Relaxed point defects in Na3Ag3As2 (R-3m)

Each is one defect in a periodic cell, named by the atoms that it adds and removes. Nearby atoms may have rearranged, and its site needn't be the most stable one. Unless it was free, the lattice is the bulk crystal's, which may come from another functional.

One Na vacancy (Ag48As32Na47, charge -1), relaxed in r2SCAN:
127
Lattice="11.2174 -6.4764 -6.8101 0 12.9527 -6.8101 11.2174 6.4764 6.8101" pbc="T T T"
Ag 9.815 2.413 -10.165
Ag 11.226 4.844 -10.181
Ag 6.99 7.296 -10.152
Ag 9.801 7.295 -10.183
Ag 12.638 7.301 -10.186
Ag 15.446 7.306 -10.158
Ag 8.387 9.725 -10.155
Ag 12.617 2.404 -10.147
Ag 14.044 9.735 -10.148
Na 11.215 0.002 -8.351
Na 5.606 9.711 -8.353
Na 16.825 9.716 -8.354
As 11.2 -3.141 -8.29
Na 8.392 4.845 -8.34
Na 14.04 4.845 -8.331
Na 11.215 9.735 -8.334
As 2.878 11.311 -8.292
As 19.559 11.29 -8.293
As 8.364 1.632 -8.226
As 14.064 1.626 -8.206
As 5.574 6.449 -8.217
As 11.221 6.496 -8.219
As 16.852 6.45 -8.221
As 8.43 11.386 -8.216
As 13.996 11.402 -8.214
Na 13.999 -1.653 -6.78
Na 5.608 3.239 -6.811
Na 11.219 3.215 -6.795
Na 2.784 8.144 -6.785
Na 8.394 8.103 -6.797
Na 14.042 8.108 -6.791
Na 16.869 12.95 -6.772
Na 11.214 -3.51 -5.388
As 11.213 -0.022 -5.417
As 8.411 4.846 -5.397
As 14.032 4.843 -5.383
As 5.594 9.694 -5.415
As 11.221 9.71 -5.384
As 16.813 9.698 -5.417
Na 2.57 11.479 -5.393
Na 19.929 11.498 -5.412
Na 8.409 1.617 -5.293
Na 14.035 1.611 -5.276
Na 5.606 6.464 -5.287
Na 11.221 6.479 -5.271
Na 16.828 6.465 -5.289
Na 8.401 11.327 -5.299
Na 14.009 11.342 -5.288
Ag 7.031 -0.777 -3.406
Ag 9.821 -0.821 -3.431
Ag 12.613 -0.814 -3.435
Ag 15.401 -0.762 -3.401
Ag 5.608 1.626 -3.379
Ag 11.215 1.619 -3.431
Ag 16.845 1.627 -3.374
Ag 4.209 4.043 -3.375
Ag 12.622 4.047 -3.406
Ag 18.236 4.046 -3.387
Ag 7.017 4.054 -3.39
Ag 9.821 4.052 -3.42
Ag 15.428 4.051 -3.381
Ag 2.834 6.475 -3.397
Ag 8.418 6.482 -3.413
Ag 14.018 6.476 -3.398
Ag 19.601 6.482 -3.416
Ag 4.199 8.911 -3.424
Ag 7.006 8.906 -3.43
Ag 9.812 8.913 -3.405
Ag 12.612 8.904 -3.393
Ag 15.416 8.905 -3.424
Ag 18.225 8.914 -3.44
Ag 5.589 11.331 -3.438
Ag 11.221 11.339 -3.38
Ag 16.827 11.33 -3.434
Ag 7.031 13.721 -3.411
Ag 15.405 13.734 -3.406
Ag 9.822 13.77 -3.377
Ag 12.613 13.78 -3.381
Na 8.424 1.613 -1.522
Na 14.034 1.627 -1.512
Na 5.605 6.489 -1.522
Na 11.214 6.476 -1.54
Na 16.83 6.49 -1.523
Na 14.017 11.345 -1.513
Na 8.399 11.354 -1.541
Na 2.529 1.485 -1.406
Na 19.864 1.478 -1.419
As 11.213 3.248 -1.429
As 5.621 3.259 -1.397
As 16.84 3.263 -1.396
As 8.403 8.116 -1.428
As 14.024 8.113 -1.414
As 11.222 12.979 -1.395
Na 11.221 16.462 -1.419
Na 5.564 0.003 -0.038
Na 11.218 0 -0.001
Na 8.393 4.846 -0.019
Na 14.041 4.85 -0.014
Na 19.65 4.808 -0.02
Na 5.61 9.715 -0.001
Na 11.214 9.737 -0.015
Na 8.433 14.608 -0.027
As 8.438 1.554 1.403
As 14.005 1.573 1.405
As 5.583 6.508 1.409
As 11.213 6.46 1.408
As 16.861 6.508 1.405
As 8.369 11.33 1.393
As 14.07 11.326 1.413
As 2.876 1.667 1.481
As 19.557 1.651 1.481
Na 5.609 3.238 1.543
Na 11.219 3.219 1.52
Na 16.827 3.243 1.543
Na 8.394 8.108 1.52
Na 14.043 8.109 1.533
Na 11.218 12.953 1.539
As 11.235 16.099 1.479
Ag 8.391 3.221 3.337
Ag 14.048 3.232 3.346
Ag 6.988 5.65 3.348
Ag 15.446 5.66 3.341
Ag 9.818 10.554 3.334
Ag 9.798 5.655 3.375
Ag 12.633 5.661 3.373
Ag 11.209 8.113 3.37
Ag 12.619 10.546 3.351
